Relaxed structures: Zn0.4375Cd0.5625Se/Zn0.125Cd0.25Mg0.625S0.5Se0.125Te0.375 on InP(001)

Each layer is strained to the substrate's lattice, and an alloy is one quasirandom cell.

Bulk Zn0.125Cd0.25Mg0.625S0.5Se0.125Te0.375, strained in its (001) plane (4 Cd, 10 Mg, 8 S, 2 Se, 6 Te and 2 Zn atoms), relaxed in r2SCAN+rVV10:
32
Lattice="8.3226 0 0 0 8.3226 0 0 0 12.1577" pbc="T T T"
Mg 4.34 4.213 0.52
Mg 4.335 8.321 0.574
Cd 8.148 4.341 0.767
Mg 8.093 8.088 0.758
Te 2.102 8.281 2.146
Te 2.176 4.24 2.213
S 6.158 8.209 2.248
S 6.1 4.294 2.288
Mg 6.233 2.082 3.477
Zn 6.099 6.264 3.675
Mg 2.025 2.076 3.823
Mg 2.309 6.299 3.993
S 4.343 6.307 5.277
Te 8.215 6.295 5.302
Te 4.234 2.016 5.363
Te 8.194 1.986 5.45
Cd 4.23 4.32 6.873
Mg 4.274 8.101 6.939
Cd 8.276 4.191 7.116
Zn 8.241 8.243 7.052
Se 2.073 8.238 8.361
S 6.269 8.195 8.353
S 6.166 4.283 8.512
Se 2.165 4.229 8.555
Cd 6.104 2.043 9.686
Mg 2.268 2.025 9.853
Mg 6.24 6.283 9.891
Mg 2.082 6.297 10.072
S 4.239 6.291 11.329
S 8.245 6.297 11.291
Te 8.289 2.029 11.378
S 4.188 2.075 11.388

A superlattice of the two layers (19 Cd, 16 Mg, 11 S, 26 Se, 11 Te and 13 Zn atoms), relaxed in r2SCAN:
96
Lattice="8.3226 0 0 0 8.3226 0 0 0 36.0306" pbc="T T T"
Cd 4.178 4.261 0.732
Cd 4.179 8.209 0.687
Zn 8.284 4.179 0.789
Zn 8.285 8.305 0.757
Se 1.985 0.066 2.162
Se 1.97 4.093 2.217
Se 6.334 4.2 2.242
Se 6.323 8.293 2.187
Zn 2.027 2.055 3.625
Cd 2.017 6.264 3.728
Cd 6.259 2.063 3.754
Cd 6.303 6.271 3.836
Se 3.996 2.079 5.094
Se 0.137 1.964 5.208
Se 4.131 6.245 5.286
Se 0.031 6.364 5.44
Cd 0.038 4.091 6.744
Zn 0.042 0.076 6.779
Cd 4.101 0.065 6.798
Cd 4.088 4.097 6.788
Se 6.359 0.135 8.185
Se 1.943 0.013 8.322
Se 6.248 4.049 8.292
Se 2.038 4.164 8.427
Zn 2.008 2.06 9.687
Zn 6.322 2.061 9.693
Zn 2.003 6.275 9.692
Cd 6.32 6.281 9.694
Se 4.154 2.046 10.876
Se 4.036 6.266 11.022
Se 0.017 2.077 11.137
Se 0.133 6.253 11.27
Zn 0.061 4.122 12.542
Cd 4.058 4.098 12.496
Zn 0.063 0.047 12.556
Cd 4.065 0.055 12.562
Se 6.322 4.138 13.835
Se 6.336 0.031 13.866
Se 1.956 0.143 14.129
Se 1.963 4.018 14.107
Cd 6.261 6.233 15.376
Cd 6.285 2.097 15.468
Cd 2.058 6.234 15.536
Zn 2.01 2.085 15.644
Se 4.116 2.1 16.983
Se 4.227 6.242 17.028
Se 0.016 2.056 17.098
Se 8.245 6.291 17.065
Mg 4.326 0.014 18.466
Mg 4.345 4.166 18.49
Cd 8.182 4.207 18.64
Mg 8.113 8.303 18.58
Te 2.094 8.301 20.005
Te 2.172 4.196 20.126
S 6.182 8.262 20.082
S 6.138 4.254 20.169
Mg 6.212 2.079 21.363
Zn 6.126 6.277 21.489
Mg 2.035 2.043 21.726
Mg 2.285 6.303 21.815
S 4.339 6.322 23.063
Te 8.215 6.308 23.129
Te 4.238 2.021 23.238
Te 8.186 1.989 23.299
Cd 4.239 4.357 24.683
Mg 4.249 8.086 24.743
Cd 8.293 4.205 24.936
Zn 8.236 8.246 24.878
S 6.248 8.178 26.136
Se 2.075 8.235 26.163
S 6.175 4.278 26.311
Se 2.182 4.232 26.362
Cd 6.119 2.025 27.454
Mg 2.292 2.022 27.635
Mg 6.243 6.277 27.658
Mg 2.104 6.298 27.857
S 8.255 6.308 29.017
Te 8.306 1.999 29.132
S 4.259 6.286 29.084
S 4.21 2.051 29.153
Mg 4.387 4.195 30.391
Mg 4.36 8.299 30.484
Cd 8.167 4.341 30.617
Mg 8.101 8.058 30.668
Te 2.2 4.244 32.026
Te 2.11 8.246 32.024
S 6.132 4.297 32.136
S 6.178 8.184 32.145
Mg 6.268 2.089 33.277
Mg 1.996 2.085 33.611
Zn 6.108 6.233 33.574
Mg 2.303 6.252 33.846
Te 4.228 2.087 35.076
S 4.326 6.224 35.119
Te 8.238 6.231 35.205
Te 8.198 2.092 35.262
